Relaxed crystal structures

Ni2Al (P-3m1), relaxed in r2SCAN:
{"group": "P-3m1", "cell": {"a": 3.918, "c": 2.559}, "sites": [["Ni", "2d", "1/3", "2/3", 0.3219], ["Al", "1a", 0, 0, 0]]}

VRe2 (P-3m1), relaxed in r2SCAN:
{"group": "P-3m1", "cell": {"a": 4.279, "c": 2.684}, "sites": [["Re", "2d", "1/3", "2/3", 0.3182], ["V", "1a", 0, 0, 0]]}

V2Ru (P-3m1), relaxed in r2SCAN:
{"group": "P-3m1", "cell": {"a": 4.139, "c": 2.691}, "sites": [["V", "2d", "1/3", "2/3", 0.3355], ["Ru", "1a", 0, 0, 0]]}

Nb2Pd (P-3m1), relaxed in r2SCAN:
{"group": "P-3m1", "cell": {"a": 4.685, "c": 2.678}, "sites": [["Nb", "2d", "1/3", "2/3", 0.305], ["Pd", "1a", 0, 0, 0]]}

Nb2Ru (P-3m1), relaxed in r2SCAN:
{"group": "P-3m1", "cell": {"a": 4.46, "c": 2.848}, "sites": [["Nb", "2d", "1/3", "2/3", 0.3314], ["Ru", "1a", 0, 0, 0]]}

Nb2Al (P-3m1), relaxed in r2SCANh:
{"group": "P-3m1", "cell": {"a": 4.69, "c": 2.725}, "sites": [["Nb", "2d", "1/3", "2/3", 0.3512], ["Al", "1a", 0, 0, 0]]}

NbRe2 (P-3m1), relaxed in r2SCAN:
{"group": "P-3m1", "cell": {"a": 4.45, "c": 2.744}, "sites": [["Re", "2d", "1/3", "2/3", 0.3365], ["Nb", "1a", 0, 0, 0]]}

Re2B (P-3m1), relaxed in r2SCANh:
{"group": "P-3m1", "cell": {"a": 2.944, "c": 4.769}, "sites": [["Re", "2d", "1/3", "2/3", 0.2689], ["B", "1a", 0, 0, 0]]}

TiMo2 (P-3m1), relaxed in r2SCAN:
{"group": "P-3m1", "cell": {"a": 4.406, "c": 2.805}, "sites": [["Mo", "2d", "1/3", "2/3", 0.3528], ["Ti", "1a", 0, 0, 0]]}

TaRe2 (P-3m1), relaxed in r2SCAN:
{"group": "P-3m1", "cell": {"a": 4.431, "c": 2.767}, "sites": [["Re", "2d", "1/3", "2/3", 0.3281], ["Ta", "1a", 0, 0, 0]]}

Ti2Os (P-3m1), relaxed in r2SCANh:
{"group": "P-3m1", "cell": {"a": 4.259, "c": 2.904}, "sites": [["Ti", "2d", "1/3", "2/3", 0.3044], ["Os", "1a", 0, 0, 0]]}

TiRe2 (P-3m1), relaxed in r2SCAN:
{"group": "P-3m1", "cell": {"a": 4.342, "c": 2.732}, "sites": [["Re", "2d", "1/3", "2/3", 0.3385], ["Ti", "1a", 0, 0, 0]]}
